Relaxed surfaces of HfNI (R-3m)

Miller indices refer to the conventional cell with roughly a = 3.7 Å, c = 32.3 Å. A slab's termination, or an adsorbate's site, needn't be the most stable one. Unless it was free, the lattice is the bulk crystal's, which may come from another functional.

A (0001) slab (2 Hf, 2 I and 2 N atoms), relaxed in r2SCAN+rVV10:
6
Lattice="3.6878 0 0 -1.8439 3.1937 0 0 0 21.9176" pbc="T T F"
I 0 0 7.5
Hf 1.844 1.065 9.694
N 0 2.129 10.094
N 1.844 1.065 11.824
Hf 0 2.129 12.223
I 0 0 14.418

A (0001) slab (4 Hf, 4 I and 4 N atoms), relaxed in r2SCAN+rVV10 with the first 8 atoms held:
12
Lattice="3.6878 0 0 -1.8439 3.1937 0 0 0 32.4101" pbc="T T F"
N 0 2.129 10.094
N 1.844 1.065 11.824
Hf 0 2.129 12.223
I 0 0 14.418
I 0 2.129 17.993
Hf 0 0 20.187
N 1.844 1.065 20.586
N 0 0 22.317
I 0 0 7.5
Hf 1.844 1.065 9.694
Hf 1.844 1.065 22.716
I 0 2.129 24.91
